Relaxed surfaces of AgPt3O4 (Pm-3n)

Miller indices refer to the conventional cell with roughly a = 5.7 Å. A slab's termination, or an adsorbate's site, needn't be the most stable one. Unless it was free, the lattice is the bulk crystal's, which may come from another functional.

A (100) slab (8 Ag, 32 O and 24 Pt atoms), relaxed in RPBE:
64
Lattice="5.867 0 0 0 11.7339 0 0 0 26.1339" pbc="T T F"
Ag 0 0.683 7.042
Pt 1.47 8.751 8.17
Pt 4.397 8.751 8.17
O 1.335 6.822 8.397
O 4.532 6.822 8.397
O 1.326 10.713 8.361
O 4.541 10.713 8.361
Pt 2.933 0.097 8.798
O 1.41 1.491 8.857
O 4.457 1.491 8.857
O 1.433 4.313 8.892
O 4.434 4.313 8.892
Pt 2.933 5.719 8.863
Ag 2.933 2.907 9.043
Pt 0 7.007 9.969
Pt 0 10.528 9.976
Pt 0 1.52 10.309
Pt 0 4.297 10.286
Ag 2.933 8.808 10.356
O 1.45 7.245 11.527
O 4.417 7.245 11.527
O 1.433 10.332 11.542
O 4.434 10.332 11.542
Pt 2.933 0.043 11.668
O 1.532 1.537 11.685
O 4.335 1.537 11.685
O 1.51 4.319 11.702
O 4.357 4.319 11.702
Pt 2.933 5.792 11.658
Pt 1.469 8.784 12.957
Pt 4.398 8.784 12.957
Ag 0 -0.001 13.076
Ag 0 5.866 13.058
Pt 1.469 2.917 13.177
Pt 4.398 2.917 13.177
O 1.532 7.404 14.449
O 4.335 7.404 14.449
O 1.51 10.186 14.431
O 4.357 10.186 14.431
Pt 2.933 5.91 14.466
Pt 2.933 11.659 14.476
O 1.45 1.378 14.607
O 4.417 1.378 14.607
O 1.433 4.465 14.592
O 4.434 4.465 14.592
Ag 2.933 2.941 15.778
Pt 0 7.387 15.825
Pt 0 10.164 15.848
Pt 0 1.14 16.165
Pt 0 4.661 16.158
Ag 2.933 8.774 17.091
O 1.433 10.18 17.242
O 4.434 10.18 17.242
Pt 2.933 5.964 17.336
O 1.41 7.358 17.276
O 4.457 7.358 17.276
Pt 2.933 11.586 17.271
O 1.335 0.955 17.737
O 4.532 0.955 17.737
O 1.326 4.846 17.773
O 4.541 4.846 17.773
Pt 1.47 2.884 17.964
Pt 4.397 2.884 17.964
Ag 0 6.55 19.092

A (100) slab with O added as an adsorbate (8 Ag, 33 O and 24 Pt atoms), relaxed in RPBE with the first 45 atoms held:
65
Lattice="5.867 0 0 0 11.7339 0 0 0 26.1339" pbc="T T F"
Ag 0 0.683 5.792
Pt 1.47 8.751 6.92
Pt 4.397 8.751 6.92
O 1.335 6.822 7.147
O 4.532 6.822 7.147
O 1.326 10.713 7.111
O 4.541 10.713 7.111
Pt 2.933 0.097 7.548
O 1.41 1.491 7.607
O 4.457 1.491 7.607
O 1.433 4.313 7.642
O 4.434 4.313 7.642
Pt 2.933 5.719 7.613
Ag 2.933 2.907 7.793
Pt 0 7.007 8.719
Pt 0 10.528 8.726
Pt 0 4.297 9.036
Pt 0 1.52 9.059
Ag 2.933 8.808 9.106
O 1.45 7.245 10.277
O 4.417 7.245 10.277
O 1.433 10.332 10.292
O 4.434 10.332 10.292
Pt 2.933 0.043 10.418
O 1.532 1.537 10.435
O 4.335 1.537 10.435
Pt 2.933 5.792 10.408
O 1.51 4.319 10.452
O 4.357 4.319 10.452
Pt 1.469 8.784 11.707
Pt 4.398 8.784 11.707
Ag 0 -0.001 11.826
Ag 0 5.866 11.808
Pt 1.469 2.917 11.927
Pt 4.398 2.917 11.927
Pt 2.933 5.91 13.216
O 1.532 7.404 13.199
O 4.335 7.404 13.199
O 1.51 10.186 13.181
O 4.357 10.186 13.181
Pt 2.933 11.659 13.226
O 1.433 4.465 13.342
O 4.434 4.465 13.342
O 1.45 1.378 13.357
O 4.417 1.378 13.357
Ag 2.934 2.933 14.546
Pt 0 7.37 14.568
Pt 0 10.178 14.59
Pt 0 1.175 14.911
Pt 0 4.643 14.897
Ag 2.934 8.774 15.82
O 1.416 7.351 16.02
O 4.451 7.351 16.02
O 1.438 10.187 15.985
O 4.43 10.187 15.986
Pt 2.934 11.592 16.023
Pt 2.934 5.958 16.081
O 1.309 0.935 16.475
O 4.558 0.935 16.476
O 1.3 4.864 16.494
O 4.567 4.864 16.495
Pt 1.395 2.882 16.724
Pt 4.472 2.882 16.726
Ag 0.001 6.561 17.852
O 2.932 2.94 17.962

A (100) slab with O2H added as an adsorbate (8 Ag, 1 H, 34 O and 24 Pt atoms), relaxed in RPBE with the first 45 atoms held:
67
Lattice="5.867 0 0 0 11.7339 0 0 0 26.1339" pbc="T T F"
Ag 0 0.683 5.792
Pt 1.47 8.751 6.92
Pt 4.397 8.751 6.92
O 1.335 6.822 7.147
O 4.532 6.822 7.147
O 1.326 10.713 7.111
O 4.541 10.713 7.111
Pt 2.933 0.097 7.548
O 1.41 1.491 7.607
O 4.457 1.491 7.607
O 1.433 4.313 7.642
O 4.434 4.313 7.642
Pt 2.933 5.719 7.613
Ag 2.933 2.907 7.793
Pt 0 7.007 8.719
Pt 0 10.528 8.726
Pt 0 4.297 9.036
Pt 0 1.52 9.059
Ag 2.933 8.808 9.106
O 1.45 7.245 10.277
O 4.417 7.245 10.277
O 1.433 10.332 10.292
O 4.434 10.332 10.292
Pt 2.933 0.043 10.418
O 1.532 1.537 10.435
O 4.335 1.537 10.435
Pt 2.933 5.792 10.408
O 1.51 4.319 10.452
O 4.357 4.319 10.452
Pt 1.469 8.784 11.707
Pt 4.398 8.784 11.707
Ag 0 -0.001 11.826
Ag 0 5.866 11.808
Pt 1.469 2.917 11.927
Pt 4.398 2.917 11.927
Pt 2.933 5.91 13.216
O 1.532 7.404 13.199
O 4.335 7.404 13.199
O 1.51 10.186 13.181
O 4.357 10.186 13.181
Pt 2.933 11.659 13.226
O 1.433 4.465 13.342
O 4.434 4.465 13.342
O 1.45 1.378 13.357
O 4.417 1.378 13.357
Ag 2.934 2.922 14.575
Pt 0 7.384 14.57
Pt 0 10.171 14.593
Pt 0 1.147 14.903
Pt 0 4.666 14.887
Ag 2.933 8.779 15.824
O 1.419 7.359 16.021
O 4.448 7.359 16.021
O 1.439 10.186 15.995
O 4.428 10.186 15.995
Pt 2.933 5.958 16.089
Pt 2.934 11.598 16.05
O 1.288 0.925 16.487
O 4.579 0.925 16.487
O 1.288 4.875 16.496
O 4.579 4.875 16.496
Pt 1.348 2.887 16.731
Pt 4.518 2.887 16.732
Ag 0 6.578 17.844
O 2.933 3.016 18.118
H 2.93 1.156 18.685
O 2.933 1.998 19.191

A (100) slab with O2H added as an adsorbate (8 Ag, 1 H, 34 O and 24 Pt atoms), relaxed in RPBE with the first 45 atoms held:
67
Lattice="5.867 0 0 0 11.7339 0 0 0 26.1339" pbc="T T F"
Ag 0 0.683 5.792
Pt 1.47 8.751 6.92
Pt 4.397 8.751 6.92
O 1.335 6.822 7.147
O 4.532 6.822 7.147
O 1.326 10.713 7.111
O 4.541 10.713 7.111
Pt 2.933 0.097 7.548
O 1.41 1.491 7.607
O 4.457 1.491 7.607
O 1.433 4.313 7.642
O 4.434 4.313 7.642
Pt 2.933 5.719 7.613
Ag 2.933 2.907 7.793
Pt 0 7.007 8.719
Pt 0 10.528 8.726
Pt 0 4.297 9.036
Pt 0 1.52 9.059
Ag 2.933 8.808 9.106
O 1.45 7.245 10.277
O 4.417 7.245 10.277
O 1.433 10.332 10.292
O 4.434 10.332 10.292
Pt 2.933 0.043 10.418
O 1.532 1.537 10.435
O 4.335 1.537 10.435
Pt 2.933 5.792 10.408
O 1.51 4.319 10.452
O 4.357 4.319 10.452
Pt 1.469 8.784 11.707
Pt 4.398 8.784 11.707
Ag 0 -0.001 11.826
Ag 0 5.866 11.808
Pt 1.469 2.917 11.927
Pt 4.398 2.917 11.927
Pt 2.933 5.91 13.216
O 1.532 7.404 13.199
O 4.335 7.404 13.199
O 1.51 10.186 13.181
O 4.357 10.186 13.181
Pt 2.933 11.659 13.226
O 1.433 4.465 13.342
O 4.434 4.465 13.342
O 1.45 1.378 13.357
O 4.417 1.378 13.357
Ag 2.935 2.939 14.503
Pt 5.863 7.409 14.571
Pt 0.001 10.173 14.596
Pt 0 1.147 14.92
Pt 5.865 4.678 14.871
Ag 2.94 8.796 15.842
Pt 2.94 5.999 16.028
O 1.406 7.391 15.998
O 4.463 7.391 16.006
O 1.44 10.196 15.989
O 4.432 10.2 15.991
Pt 2.934 11.608 16.02
O 1.316 4.866 16.432
O 1.337 0.977 16.493
O 4.528 0.981 16.493
O 4.559 4.873 16.452
Pt 1.472 2.914 16.677
Pt 4.396 2.919 16.681
Ag 0.172 6.567 18.066
O 2.687 6.516 18.188
O 3.75 6.163 19.116
H 3.608 5.201 19.239
